Relaxed structures from a DFT study of an adlayer of C2H5 on Al-terminated Al3Ta(110)

They can include metastable forms and reference structures, such as a clean host or a free molecule. Learned potentials proposed many of the starting structures, and made any amorphous part.

A slab (Al66C8H20Ta18), relaxed in rev-vdW-DF2 with the first 48 atoms held:
112
Lattice="10.8783 0 0 -2.7196 12.8247 0 0 0 27.5" pbc="T T F"
Al 1.36 2.138 6
Al 4.079 2.138 6
Al 6.799 2.138 6
Al 9.518 2.138 6
Al -1.36 6.412 6
Al 1.36 6.412 6
Al 4.079 6.412 6
Al 6.799 6.412 6
Al -1.36 10.687 6
Al 1.36 10.687 6
Al 4.079 10.687 6
Al 6.799 10.687 6
Al 0 0 7.36
Ta 2.72 0 7.36
Al 5.439 0 7.36
Ta 8.159 0 7.36
Ta 0 4.275 7.36
Al 2.72 4.275 7.36
Ta 5.439 4.275 7.36
Al 8.159 4.275 7.36
Al 0 8.55 7.36
Ta 2.72 8.55 7.36
Al 5.439 8.55 7.36
Ta 8.159 8.55 7.36
Al 1.36 2.138 8.72
Al 4.079 2.138 8.72
Al 6.799 2.138 8.72
Al 9.518 2.138 8.72
Al -1.36 6.412 8.72
Al 1.36 6.412 8.72
Al 4.079 6.412 8.72
Al 6.799 6.412 8.72
Al -1.36 10.687 8.72
Al 1.36 10.687 8.72
Al 4.079 10.687 8.72
Al 6.799 10.687 8.72
Ta 0 0 10.079
Al 2.72 0 10.079
Ta 5.439 0 10.079
Al 8.159 0 10.079
Al 0 4.275 10.079
Ta 2.72 4.275 10.079
Al 5.439 4.275 10.079
Ta 8.159 4.275 10.079
Ta 0 8.55 10.079
Al 2.72 8.55 10.079
Ta 5.439 8.55 10.079
Al 8.159 8.55 10.079
Al 1.352 2.138 11.37
Al 6.791 2.138 11.37
Al -1.347 6.411 11.416
Al 1.373 6.413 11.416
Al 4.092 6.411 11.416
Al 6.812 6.413 11.416
Al -1.368 10.686 11.371
Al 4.071 10.686 11.371
Al 4.075 2.136 11.49
Al 9.514 2.136 11.49
Al 1.355 10.689 11.49
Al 6.795 10.689 11.49
Ta 2.657 0 12.733
Ta 8.096 0 12.733
Ta 0.033 4.273 12.773
Ta 5.472 4.273 12.773
Ta 2.751 8.55 12.772
Ta 8.19 8.551 12.772
Al 5.366 0.002 12.998
Al 10.806 0.002 12.998
Al 2.759 4.235 13.013
Al 8.198 4.235 13.013
Al 0.038 8.592 13.014
Al 5.477 8.592 13.014
Al 1.357 2.12 13.964
Al 6.796 2.12 13.964
Al -1.37 10.709 13.965
Al 4.069 10.709 13.965
Al -1.331 6.409 14.051
Al 1.388 6.413 14.05
Al 4.108 6.409 14.051
Al 6.827 6.413 14.05
Al 4.065 2.096 14.364
Al 9.504 2.096 14.364
Al 1.347 10.723 14.363
Al 6.786 10.724 14.363
C 4.156 2.044 16.379
C 9.595 2.047 16.379
C 1.348 10.737 16.381
C 6.791 10.743 16.381
H 3.598 1.146 16.698
H 9.046 1.145 16.699
H 0.712 1.188 16.695
H 6.142 1.165 16.692
H 3.576 2.913 16.742
H 6.129 2.946 16.707
H 9.007 2.912 16.741
H 0.682 2.968 16.706
H 1.789 9.779 16.71
H 7.23 9.785 16.713
H 2.052 11.526 16.706
H 7.497 11.532 16.702
H -0.48 11.903 16.712
H 4.965 11.913 16.71
H -0.728 10.145 16.773
H 4.714 10.156 16.778
C 5.555 2.049 17.002
C 0.116 2.066 17.003
C -0.02 10.952 17.034
C 5.424 10.963 17.036
H 5.529 2.038 18.106
H 0.09 2.057 18.106
H 0.035 10.978 18.136
H 5.48 10.993 18.138

A slab (Al66C8H20Ta18), relaxed in rev-vdW-DF2 with the first 48 atoms held:
112
Lattice="10.8783 0 0 -2.7196 12.8247 0 0 0 27.5" pbc="T T F"
Al 1.36 2.138 6
Al 4.079 2.138 6
Al 6.799 2.138 6
Al 9.518 2.138 6
Al -1.36 6.412 6
Al 1.36 6.412 6
Al 4.079 6.412 6
Al 6.799 6.412 6
Al -1.36 10.687 6
Al 1.36 10.687 6
Al 4.079 10.687 6
Al 6.799 10.687 6
Al 0 0 7.36
Ta 2.72 0 7.36
Al 5.439 0 7.36
Ta 8.159 0 7.36
Ta 0 4.275 7.36
Al 2.72 4.275 7.36
Ta 5.439 4.275 7.36
Al 8.159 4.275 7.36
Al 0 8.55 7.36
Ta 2.72 8.55 7.36
Al 5.439 8.55 7.36
Ta 8.159 8.55 7.36
Al 1.36 2.138 8.72
Al 4.079 2.138 8.72
Al 6.799 2.138 8.72
Al 9.518 2.138 8.72
Al -1.36 6.412 8.72
Al 1.36 6.412 8.72
Al 4.079 6.412 8.72
Al 6.799 6.412 8.72
Al -1.36 10.687 8.72
Al 1.36 10.687 8.72
Al 4.079 10.687 8.72
Al 6.799 10.687 8.72
Ta 0 0 10.079
Al 2.72 0 10.079
Ta 5.439 0 10.079
Al 8.159 0 10.079
Al 0 4.275 10.079
Ta 2.72 4.275 10.079
Al 5.439 4.275 10.079
Ta 8.159 4.275 10.079
Ta 0 8.55 10.079
Al 2.72 8.55 10.079
Ta 5.439 8.55 10.079
Al 8.159 8.55 10.079
Al 1.368 2.135 11.366
Al 6.807 2.135 11.366
Al -1.36 6.412 11.415
Al 1.36 6.412 11.415
Al 4.079 6.412 11.415
Al 6.799 6.412 11.415
Al 1.352 10.689 11.366
Al 6.791 10.689 11.366
Al 4.092 2.132 11.49
Al 9.531 2.132 11.49
Al -1.372 10.693 11.49
Al 4.067 10.693 11.49
Ta 2.72 0 12.738
Ta 8.159 0 12.738
Ta 0.031 4.271 12.772
Ta 5.47 4.271 12.772
Ta 2.689 8.554 12.772
Ta 8.128 8.554 12.772
Al 0 0 12.994
Al 5.439 0 12.994
Al 2.757 4.245 13.009
Al 8.197 4.245 13.009
Al -0.038 8.58 13.009
Al 5.401 8.58 13.009
Al 1.387 2.123 13.966
Al 6.827 2.123 13.967
Al 1.36 6.412 14.04
Al 6.799 6.412 14.04
Al 1.332 10.701 13.966
Al 6.771 10.701 13.967
Al -1.36 6.412 14.056
Al 4.08 6.412 14.056
Al 4.098 2.129 14.335
Al 9.537 2.129 14.335
Al -1.378 10.696 14.335
Al 4.061 10.696 14.335
C 4.181 2.002 16.35
C 9.619 2.006 16.351
C -1.463 10.825 16.35
C 3.976 10.825 16.35
H 3.664 1.067 16.632
H 9.1 1.073 16.634
H 1.953 11.618 16.649
H 7.393 11.623 16.648
H -0.941 11.758 16.631
H 4.497 11.758 16.631
H 0.766 1.218 16.654
H 6.208 1.217 16.651
H 3.554 2.828 16.736
H 8.993 2.834 16.734
H 0.661 2.995 16.725
H 6.1 2.993 16.727
H 2.053 9.842 16.725
H 7.49 9.846 16.724
H -0.841 9.996 16.738
H 4.6 9.996 16.737
C 0.132 2.061 16.986
C 5.573 2.058 16.986
C 2.584 10.775 16.984
C 8.022 10.778 16.984
H 0.099 2.011 18.089
H 5.54 2.005 18.088
H 2.616 10.828 18.087
H 8.054 10.831 18.086

A slab (Al66C8H20Ta18), relaxed in rev-vdW-DF2 with the first 48 atoms held:
112
Lattice="10.8783 0 0 -2.7196 12.8247 0 0 0 27.5" pbc="T T F"
Al 1.36 2.138 6
Al 4.079 2.138 6
Al 6.799 2.138 6
Al 9.518 2.138 6
Al -1.36 6.412 6
Al 1.36 6.412 6
Al 4.079 6.412 6
Al 6.799 6.412 6
Al -1.36 10.687 6
Al 1.36 10.687 6
Al 4.079 10.687 6
Al 6.799 10.687 6
Al 0 0 7.36
Ta 2.72 0 7.36
Al 5.439 0 7.36
Ta 8.159 0 7.36
Ta 0 4.275 7.36
Al 2.72 4.275 7.36
Ta 5.439 4.275 7.36
Al 8.159 4.275 7.36
Al 0 8.55 7.36
Ta 2.72 8.55 7.36
Al 5.439 8.55 7.36
Ta 8.159 8.55 7.36
Al 1.36 2.138 8.72
Al 4.079 2.138 8.72
Al 6.799 2.138 8.72
Al 9.518 2.138 8.72
Al -1.36 6.412 8.72
Al 1.36 6.412 8.72
Al 4.079 6.412 8.72
Al 6.799 6.412 8.72
Al -1.36 10.687 8.72
Al 1.36 10.687 8.72
Al 4.079 10.687 8.72
Al 6.799 10.687 8.72
Ta 0 0 10.079
Al 2.72 0 10.079
Ta 5.439 0 10.079
Al 8.159 0 10.079
Al 0 4.275 10.079
Ta 2.72 4.275 10.079
Al 5.439 4.275 10.079
Ta 8.159 4.275 10.079
Ta 0 8.55 10.079
Al 2.72 8.55 10.079
Ta 5.439 8.55 10.079
Al 8.159 8.55 10.079
Al 1.351 2.139 11.366
Al 6.79 2.139 11.366
Al -1.351 6.411 11.366
Al 4.088 6.411 11.366
Al -1.36 10.687 11.415
Al 1.36 10.687 11.415
Al 4.079 10.687 11.415
Al 6.799 10.687 11.415
Al 4.066 2.142 11.491
Al 9.505 2.143 11.491
Al 1.373 6.407 11.491
Al 6.812 6.407 11.491
Ta 0 4.275 12.737
Ta 5.439 4.274 12.737
Ta 2.688 0.004 12.771
Ta 8.127 0.004 12.771
Ta 2.751 8.546 12.772
Ta 8.19 8.546 12.772
Al 5.402 0.035 13.01
Al 10.841 0.035 13.01
Al 2.719 4.275 12.995
Al 8.159 4.275 12.995
Al 0.038 8.515 13.011
Al 5.477 8.515 13.011
Al 1.338 2.158 13.967
Al 6.777 2.158 13.967
Al -1.339 6.392 13.967
Al 4.101 6.392 13.967
Al -1.36 10.687 14.04
Al 4.079 10.687 14.04
Al 1.36 10.688 14.055
Al 6.799 10.688 14.055
Al 4.058 2.144 14.339
Al 9.497 2.145 14.338
Al 1.381 6.403 14.339
Al 6.82 6.403 14.339
C 4.066 2.214 16.359
C 9.503 2.217 16.359
C 1.383 6.32 16.359
C 6.824 6.316 16.358
H 1.993 5.445 16.65
H 7.427 5.435 16.647
H 3.483 1.348 16.718
H 8.914 1.355 16.718
H 0.621 3.078 16.661
H 3.498 3.115 16.659
H 6.056 3.089 16.661
H 8.942 3.123 16.657
H -0.562 5.351 16.663
H 4.872 5.361 16.662
H 1.927 7.21 16.72
H 7.375 7.201 16.721
H 0.578 1.302 16.761
H 6.025 1.312 16.759
H -0.616 7.126 16.773
H 4.831 7.136 16.774
C 0.015 2.221 17.004
C 5.456 2.227 17.003
C -0.002 6.238 17.009
C 5.439 6.243 17.009
H -0.029 2.284 18.105
H 5.412 2.289 18.104
H 0.05 6.173 18.11
H 5.49 6.176 18.109

A slab (Al66C12H30Ta18), relaxed in rev-vdW-DF2 with the first 48 atoms held:
126
Lattice="10.8783 0 0 -2.7196 12.8247 0 0 0 27.5" pbc="T T F"
Al 1.36 2.138 6
Al 4.079 2.138 6
Al 6.799 2.138 6
Al 9.518 2.138 6
Al -1.36 6.412 6
Al 1.36 6.412 6
Al 4.079 6.412 6
Al 6.799 6.412 6
Al -1.36 10.687 6
Al 1.36 10.687 6
Al 4.079 10.687 6
Al 6.799 10.687 6
Al 0 0 7.36
Ta 2.72 0 7.36
Al 5.439 0 7.36
Ta 8.159 0 7.36
Ta 0 4.275 7.36
Al 2.72 4.275 7.36
Ta 5.439 4.275 7.36
Al 8.159 4.275 7.36
Al 0 8.55 7.36
Ta 2.72 8.55 7.36
Al 5.439 8.55 7.36
Ta 8.159 8.55 7.36
Al 1.36 2.138 8.72
Al 4.079 2.138 8.72
Al 6.799 2.138 8.72
Al 9.518 2.138 8.72
Al -1.36 6.412 8.72
Al 1.36 6.412 8.72
Al 4.079 6.412 8.72
Al 6.799 6.412 8.72
Al -1.36 10.687 8.72
Al 1.36 10.687 8.72
Al 4.079 10.687 8.72
Al 6.799 10.687 8.72
Ta 0 0 10.079
Al 2.72 0 10.079
Ta 5.439 0 10.079
Al 8.159 0 10.079
Al 0 4.275 10.079
Ta 2.72 4.275 10.079
Al 5.439 4.275 10.079
Ta 8.159 4.275 10.079
Ta 0 8.55 10.079
Al 2.72 8.55 10.079
Ta 5.439 8.55 10.079
Al 8.159 8.55 10.079
Al 1.342 2.141 11.365
Al 6.781 2.141 11.365
Al -1.343 6.409 11.366
Al 4.096 6.409 11.366
Al -1.359 10.687 11.369
Al 4.08 10.687 11.369
Al 4.061 2.14 11.493
Al 9.501 2.14 11.493
Al 1.377 6.409 11.493
Al 6.817 6.409 11.493
Al 1.36 10.687 11.494
Al 6.799 10.687 11.494
Ta 2.656 0.004 12.741
Ta 8.095 0.004 12.74
Ta 0 4.274 12.744
Ta 5.439 4.275 12.744
Ta 2.782 8.545 12.743
Ta 8.222 8.545 12.742
Al 2.72 4.274 13.007
Al 8.159 4.274 13.009
Al 0.075 8.558 13.021
Al 5.514 8.558 13.02
Al 2.643 12.819 13.016
Al 8.082 12.819 13.016
Al 1.326 2.139 13.956
Al 6.766 2.139 13.956
Al -1.326 6.41 13.956
Al 4.113 6.41 13.956
Al -1.364 10.69 13.952
Al 4.075 10.69 13.951
Al 4.04 2.105 14.345
Al 9.479 2.104 14.345
Al 1.399 6.439 14.345
Al 6.839 6.44 14.344
Al 1.359 10.69 14.366
Al 6.798 10.69 14.366
C 4.068 2.162 16.365
C 9.51 2.155 16.365
C 1.387 6.338 16.364
C 6.826 6.351 16.364
C 1.328 10.679 16.384
C 6.763 10.681 16.384
H 1.969 5.439 16.639
H 7.386 5.44 16.646
H 3.48 1.295 16.717
H 8.906 1.3 16.716
H 0.638 2.983 16.689
H 6.056 3.033 16.69
H 3.502 3.063 16.667
H 8.964 3.067 16.671
H -0.582 5.424 16.68
H 4.836 5.487 16.688
H 1.964 7.204 16.733
H 7.423 7.206 16.728
H 1.799 9.733 16.706
H 7.219 9.728 16.707
H 2.003 11.489 16.718
H 7.452 11.479 16.718
H -0.536 11.783 16.727
H 4.918 11.817 16.722
H 0.571 1.206 16.756
H 6.026 1.254 16.761
H -0.585 7.2 16.792
H 4.875 7.264 16.785
H -0.731 10.016 16.757
H 4.693 10.054 16.756
C 0.02 2.127 17.014
C 5.454 2.165 17.016
C 0.005 6.295 17.023
C 5.443 6.347 17.023
C -0.05 10.841 17.035
C 5.388 10.867 17.033
H -0.028 2.171 18.116
H 5.404 2.209 18.118
H 0.064 6.228 18.123
H 5.501 6.287 18.124
H 0.002 10.849 18.137
H 5.439 10.876 18.135

A slab (Al66C12H30Ta18), relaxed in rev-vdW-DF2 with the first 48 atoms held:
126
Lattice="10.8783 0 0 -2.7196 12.8247 0 0 0 27.5" pbc="T T F"
Al 1.36 2.138 6
Al 4.079 2.138 6
Al 6.799 2.138 6
Al 9.518 2.138 6
Al -1.36 6.412 6
Al 1.36 6.412 6
Al 4.079 6.412 6
Al 6.799 6.412 6
Al -1.36 10.687 6
Al 1.36 10.687 6
Al 4.079 10.687 6
Al 6.799 10.687 6
Al 0 0 7.36
Ta 2.72 0 7.36
Al 5.439 0 7.36
Ta 8.159 0 7.36
Ta 0 4.275 7.36
Al 2.72 4.275 7.36
Ta 5.439 4.275 7.36
Al 8.159 4.275 7.36
Al 0 8.55 7.36
Ta 2.72 8.55 7.36
Al 5.439 8.55 7.36
Ta 8.159 8.55 7.36
Al 1.36 2.138 8.72
Al 4.079 2.138 8.72
Al 6.799 2.138 8.72
Al 9.518 2.138 8.72
Al -1.36 6.412 8.72
Al 1.36 6.412 8.72
Al 4.079 6.412 8.72
Al 6.799 6.412 8.72
Al -1.36 10.687 8.72
Al 1.36 10.687 8.72
Al 4.079 10.687 8.72
Al 6.799 10.687 8.72
Ta 0 0 10.079
Al 2.72 0 10.079
Ta 5.439 0 10.079
Al 8.159 0 10.079
Al 0 4.275 10.079
Ta 2.72 4.275 10.079
Al 5.439 4.275 10.079
Ta 8.159 4.275 10.079
Ta 0 8.55 10.079
Al 2.72 8.55 10.079
Ta 5.439 8.55 10.079
Al 8.159 8.55 10.079
Al 1.342 2.141 11.365
Al 6.781 2.141 11.365
Al -1.343 6.409 11.366
Al 4.096 6.409 11.366
Al -1.36 10.687 11.369
Al 4.079 10.687 11.369
Al 4.061 2.141 11.493
Al 9.501 2.141 11.493
Al 1.377 6.409 11.493
Al 6.817 6.409 11.493
Al 1.36 10.688 11.494
Al 6.799 10.688 11.494
Ta 2.656 0.005 12.74
Ta 8.095 0.005 12.741
Ta 0 4.275 12.744
Ta 5.439 4.275 12.744
Ta 2.783 8.546 12.742
Ta 8.222 8.545 12.743
Al 2.72 4.275 13.009
Al 8.159 4.275 13.008
Al 0.075 8.559 13.02
Al 5.514 8.559 13.02
Al 2.643 12.82 13.016
Al 8.082 12.82 13.016
Al 1.327 2.139 13.956
Al 6.766 2.139 13.956
Al -1.325 6.41 13.956
Al 4.114 6.41 13.956
Al -1.365 10.69 13.951
Al 4.074 10.69 13.952
Al 4.041 2.107 14.345
Al 9.48 2.107 14.345
Al 1.401 6.443 14.344
Al 6.839 6.442 14.344
Al 1.358 10.693 14.366
Al 6.798 10.692 14.366
C 4.067 2.168 16.365
C 9.504 2.172 16.365
C 1.385 6.365 16.364
C 6.826 6.354 16.364
C 1.324 10.69 16.384
C 6.763 10.687 16.384
H 7.357 5.425 16.646
H 3.504 1.285 16.717
H 8.954 1.282 16.718
H 8.898 3.049 16.663
H 0.571 3.132 16.69
H 3.475 3.053 16.665
H 6.027 3.097 16.691
H 1.902 5.43 16.652
H -0.644 5.597 16.691
H 4.808 5.554 16.687
H 2.021 7.193 16.724
H 7.449 7.189 16.728
H 1.759 9.729 16.71
H 7.205 9.728 16.709
H 2.03 11.475 16.715
H 7.465 11.475 16.716
H -0.497 11.866 16.718
H 4.936 11.851 16.722
H 6.051 1.319 16.764
H 0.622 1.355 16.768
H 4.905 7.328 16.784
H -0.521 7.371 16.776
H -0.759 10.109 16.76
H 4.684 10.092 16.759
C 0.009 2.24 17.019
C 5.452 2.213 17.018
C 0.003 6.43 17.021
C 5.443 6.394 17.022
C -0.046 10.909 17.033
C 5.392 10.895 17.034
H -0.046 2.284 18.12
H 5.398 2.255 18.119
H 5.498 6.33 18.123
H 0.057 6.372 18.122
H 0.005 10.921 18.135
H 5.443 10.905 18.136

A slab (Al66C12H30Ta18), relaxed in rev-vdW-DF2 with the first 48 atoms held:
126
Lattice="10.8783 0 0 -2.7196 12.8247 0 0 0 27.5" pbc="T T F"
Al 1.36 2.138 6
Al 4.079 2.138 6
Al 6.799 2.138 6
Al 9.518 2.138 6
Al -1.36 6.412 6
Al 1.36 6.412 6
Al 4.079 6.412 6
Al 6.799 6.412 6
Al -1.36 10.687 6
Al 1.36 10.687 6
Al 4.079 10.687 6
Al 6.799 10.687 6
Al 0 0 7.36
Ta 2.72 0 7.36
Al 5.439 0 7.36
Ta 8.159 0 7.36
Ta 0 4.275 7.36
Al 2.72 4.275 7.36
Ta 5.439 4.275 7.36
Al 8.159 4.275 7.36
Al 0 8.55 7.36
Ta 2.72 8.55 7.36
Al 5.439 8.55 7.36
Ta 8.159 8.55 7.36
Al 1.36 2.138 8.72
Al 4.079 2.138 8.72
Al 6.799 2.138 8.72
Al 9.518 2.138 8.72
Al -1.36 6.412 8.72
Al 1.36 6.412 8.72
Al 4.079 6.412 8.72
Al 6.799 6.412 8.72
Al -1.36 10.687 8.72
Al 1.36 10.687 8.72
Al 4.079 10.687 8.72
Al 6.799 10.687 8.72
Ta 0 0 10.079
Al 2.72 0 10.079
Ta 5.439 0 10.079
Al 8.159 0 10.079
Al 0 4.275 10.079
Ta 2.72 4.275 10.079
Al 5.439 4.275 10.079
Ta 8.159 4.275 10.079
Ta 0 8.55 10.079
Al 2.72 8.55 10.079
Ta 5.439 8.55 10.079
Al 8.159 8.55 10.079
Al 1.342 2.141 11.365
Al 6.781 2.141 11.365
Al -1.343 6.409 11.366
Al 4.096 6.409 11.366
Al -1.36 10.687 11.369
Al 4.08 10.687 11.369
Al 4.061 2.141 11.493
Al 9.501 2.141 11.493
Al 1.377 6.409 11.493
Al 6.817 6.409 11.493
Al 1.36 10.688 11.494
Al 6.799 10.688 11.494
Ta 2.656 0.005 12.741
Ta 8.095 0.005 12.74
Ta 0 4.275 12.744
Ta 5.439 4.275 12.744
Ta 2.782 8.545 12.742
Ta 8.222 8.545 12.742
Al 2.72 4.275 13.008
Al 8.159 4.275 13.008
Al 0.075 8.559 13.02
Al 5.514 8.559 13.02
Al 2.643 12.82 13.016
Al 8.082 12.82 13.016
Al 1.327 2.139 13.956
Al 6.766 2.139 13.956
Al -1.325 6.41 13.956
Al 4.114 6.41 13.956
Al -1.365 10.69 13.952
Al 4.074 10.69 13.951
Al 4.041 2.106 14.345
Al 9.479 2.106 14.344
Al 1.4 6.441 14.344
Al 6.839 6.442 14.344
Al 1.359 10.691 14.366
Al 6.798 10.692 14.366
C 4.067 2.168 16.365
C 9.506 2.168 16.365
C 1.386 6.353 16.364
C 6.825 6.357 16.364
C 1.325 10.684 16.384
C 6.764 10.685 16.384
H 1.933 5.433 16.646
H 7.357 5.429 16.648
H 3.504 1.286 16.718
H 8.931 1.294 16.719
H 0.602 3.07 16.689
H 3.475 3.053 16.665
H 6.027 3.098 16.69
H 8.927 3.062 16.665
H -0.617 5.519 16.687
H 4.808 5.556 16.688
H 1.996 7.198 16.729
H 7.448 7.194 16.727
H 1.78 9.731 16.708
H 7.205 9.726 16.708
H 2.015 11.482 16.717
H 7.466 11.473 16.717
H -0.519 11.823 16.722
H 4.938 11.851 16.722
H 0.6 1.292 16.764
H 6.051 1.321 16.765
H -0.551 7.295 16.783
H 4.903 7.331 16.781
H -0.746 10.06 16.757
H 4.684 10.092 16.758
C 0.014 2.194 17.017
C 5.452 2.214 17.017
C 0.003 6.369 17.022
C 5.442 6.397 17.022
C -0.049 10.873 17.033
C 5.393 10.895 17.034
H -0.038 2.239 18.119
H 5.399 2.258 18.119
H 0.059 6.307 18.123
H 5.497 6.336 18.123
H 0.001 10.883 18.136
H 5.444 10.904 18.136

A slab (Al66C12H30Ta18), relaxed in rev-vdW-DF2 with the first 48 atoms held:
126
Lattice="10.8783 0 0 -2.7196 12.8247 0 0 0 27.5" pbc="T T F"
Al 1.36 2.138 6
Al 4.079 2.138 6
Al 6.799 2.138 6
Al 9.518 2.138 6
Al -1.36 6.412 6
Al 1.36 6.412 6
Al 4.079 6.412 6
Al 6.799 6.412 6
Al -1.36 10.687 6
Al 1.36 10.687 6
Al 4.079 10.687 6
Al 6.799 10.687 6
Al 0 0 7.36
Ta 2.72 0 7.36
Al 5.439 0 7.36
Ta 8.159 0 7.36
Ta 0 4.275 7.36
Al 2.72 4.275 7.36
Ta 5.439 4.275 7.36
Al 8.159 4.275 7.36
Al 0 8.55 7.36
Ta 2.72 8.55 7.36
Al 5.439 8.55 7.36
Ta 8.159 8.55 7.36
Al 1.36 2.138 8.72
Al 4.079 2.138 8.72
Al 6.799 2.138 8.72
Al 9.518 2.138 8.72
Al -1.36 6.412 8.72
Al 1.36 6.412 8.72
Al 4.079 6.412 8.72
Al 6.799 6.412 8.72
Al -1.36 10.687 8.72
Al 1.36 10.687 8.72
Al 4.079 10.687 8.72
Al 6.799 10.687 8.72
Ta 0 0 10.079
Al 2.72 0 10.079
Ta 5.439 0 10.079
Al 8.159 0 10.079
Al 0 4.275 10.079
Ta 2.72 4.275 10.079
Al 5.439 4.275 10.079
Ta 8.159 4.275 10.079
Ta 0 8.55 10.079
Al 2.72 8.55 10.079
Ta 5.439 8.55 10.079
Al 8.159 8.55 10.079
Al 4.098 2.141 11.368
Al 9.537 2.14 11.363
Al 1.342 6.409 11.366
Al 6.781 6.41 11.367
Al 1.358 10.689 11.368
Al 6.799 10.687 11.368
Al 1.378 2.141 11.493
Al 6.816 2.139 11.495
Al 4.063 6.411 11.494
Al 9.5 6.409 11.495
Al -1.361 10.688 11.492
Al 4.079 10.688 11.489
Ta 2.782 0.005 12.74
Ta 8.222 0 12.739
Ta 0.001 4.273 12.746
Ta 8.094 8.547 12.744
Ta 2.654 8.551 12.736
Ta 5.44 4.276 12.751
Al 2.72 4.28 13.024
Al 8.158 4.277 13.022
Al -0.078 8.561 13.016
Al 5.362 8.564 13
Al -2.645 12.816 13.01
Al 2.793 12.814 13.01
Al 4.112 2.14 13.961
Al 9.548 2.138 13.953
Al 1.324 6.42 13.955
Al 6.759 6.42 13.959
Al 1.353 10.687 13.952
Al 6.795 10.685 13.953
Al 1.4 2.094 14.341
Al 6.84 2.086 14.346
Al 9.482 6.448 14.343
Al 4.034 6.476 14.344
Al -1.36 10.691 14.364
Al 4.077 10.682 14.361
C 6.78 2.011 16.366
C 1.291 2.152 16.36
C 9.493 6.357 16.361
C 4.079 6.491 16.366
C 4.055 10.648 16.378
C -1.403 10.737 16.38
H 5.188 0.522 16.611
H 10.04 2.618 16.619
H 5.256 4.667 16.646
H -0.743 5.506 16.649
H 10.412 0.878 16.7
H 7.595 1.337 16.683
H 4.613 2.202 16.673
H 1.645 3.155 16.663
H 7.61 5.304 16.743
H 3.13 6.929 16.722
H 7.456 7.075 16.747
H 4.867 7.213 16.656
H -0.868 7.272 16.706
H 2.364 9.293 16.701
H 7.726 9.469 16.747
H 4.834 9.926 16.69
H -0.655 10.002 16.732
H 7.36 11.207 16.736
H 4.403 11.638 16.723
H -1.02 11.729 16.681
H 2.028 1.427 16.75
H 7.036 3.014 16.752
H 3.511 4.424 16.789
H 1.925 11.012 16.77
C 5.449 1.535 16.957
C -0.089 1.88 16.966
C 4.327 5.129 17.015
C 8.121 6.239 17.03
C 2.717 10.285 17.029
C 8.119 10.459 17.034
H 5.463 1.511 18.06
H -0.085 1.942 18.068
H 4.404 5.196 18.114
H 8.183 6.245 18.132
H 2.776 10.266 18.131
H 8.166 10.485 18.137

A slab (Al66C14H35Ta18), relaxed in rev-vdW-DF2 with the first 48 atoms held:
133
Lattice="10.8783 0 0 -2.7196 12.8247 0 0 0 27.5" pbc="T T F"
Al 1.36 2.138 6
Al 4.079 2.138 6
Al 6.799 2.138 6
Al 9.518 2.138 6
Al -1.36 6.412 6
Al 1.36 6.412 6
Al 4.079 6.412 6
Al 6.799 6.412 6
Al -1.36 10.687 6
Al 1.36 10.687 6
Al 4.079 10.687 6
Al 6.799 10.687 6
Al 0 0 7.36
Ta 2.72 0 7.36
Al 5.439 0 7.36
Ta 8.159 0 7.36
Ta 0 4.275 7.36
Al 2.72 4.275 7.36
Ta 5.439 4.275 7.36
Al 8.159 4.275 7.36
Al 0 8.55 7.36
Ta 2.72 8.55 7.36
Al 5.439 8.55 7.36
Ta 8.159 8.55 7.36
Al 1.36 2.138 8.72
Al 4.079 2.138 8.72
Al 6.799 2.138 8.72
Al 9.518 2.138 8.72
Al -1.36 6.412 8.72
Al 1.36 6.412 8.72
Al 4.079 6.412 8.72
Al 6.799 6.412 8.72
Al -1.36 10.687 8.72
Al 1.36 10.687 8.72
Al 4.079 10.687 8.72
Al 6.799 10.687 8.72
Ta 0 0 10.079
Al 2.72 0 10.079
Ta 5.439 0 10.079
Al 8.159 0 10.079
Al 0 4.275 10.079
Ta 2.72 4.275 10.079
Al 5.439 4.275 10.079
Ta 8.159 4.275 10.079
Ta 0 8.55 10.079
Al 2.72 8.55 10.079
Ta 5.439 8.55 10.079
Al 8.159 8.55 10.079
Al 9.501 2.135 11.338
Al -1.357 6.41 11.362
Al 4.088 6.408 11.37
Al -1.338 10.685 11.364
Al 4.091 10.695 11.364
Al 1.329 2.122 11.473
Al 4.056 2.139 11.463
Al 6.79 2.149 11.478
Al 1.369 6.405 11.497
Al 6.799 6.419 11.491
Al 1.379 10.7 11.499
Al 6.808 10.682 11.483
Ta 8.154 0.007 12.732
Ta -0.053 4.263 12.746
Ta 5.4 4.284 12.729
Ta 8.226 8.549 12.742
Ta 2.786 8.558 12.741
Ta -0.026 12.817 12.724
Al 8.138 12.78 12.947
Al 5.42 0.074 13.047
Al 8.101 4.322 12.967
Al 5.517 8.542 13.024
Al 0.081 8.564 13.014
Al 2.668 4.216 13.062
Al 9.474 2.133 13.916
Al -1.333 6.42 13.949
Al 4.102 6.392 13.948
Al 4.106 10.704 13.947
Al -1.321 10.702 13.951
Al 1.28 2.071 14.281
Al 4.036 2.111 14.289
Al 6.787 2.255 14.303
Al 6.838 10.646 14.338
Al 1.398 10.699 14.347
Al 6.814 6.413 14.356
Al 1.385 6.454 14.353
H 10.507 0.994 15.993
C 0.559 1.579 16.139
C 3.977 2.216 16.321
C 7.372 2.396 16.25
H 8.302 2.997 16.293
H 8.297 0.418 16.42
C 6.951 6.385 16.37
C 1.367 6.593 16.369
C 6.827 10.578 16.36
C 1.368 10.885 16.361
H 3.001 4.165 16.497
H 4.762 4.248 16.511
H 1.27 0.841 16.554
H 0.501 7.237 16.613
H 8.711 7.668 16.642
H 2.89 8.149 16.58
H 5.145 9.198 16.644
H -0.789 11.199 16.632
H 1.649 11.935 16.566
H 3.125 1.619 16.678
H 4.875 1.702 16.698
H -0.313 3.518 16.677
H 6.602 5.393 16.702
H 9.074 5.926 16.676
H 6.206 7.112 16.744
H 7.6 9.845 16.652
H 4.685 10.913 16.715
H 7.166 11.557 16.742
H 6.62 3.01 16.772
H 1.126 5.599 16.784
H 3.508 6.51 16.848
H 2.164 10.256 16.793
C 3.906 3.646 16.852
H -0.273 9.513 16.86
H 6.639 0.48 17.021
C 7.577 1.056 16.959
C 8.326 6.687 16.972
C 2.634 7.167 17.008
C 5.481 10.193 16.982
C 0.026 10.562 17.026
C 0.303 2.719 17.126
H 1.241 3.186 17.457
H 7.952 1.182 17.99
H -0.225 2.367 18.029
H 3.894 3.684 17.956
H 8.314 6.696 18.076
H 2.531 7.297 18.099
H 5.519 10.165 18.085
H 0.046 10.725 18.117
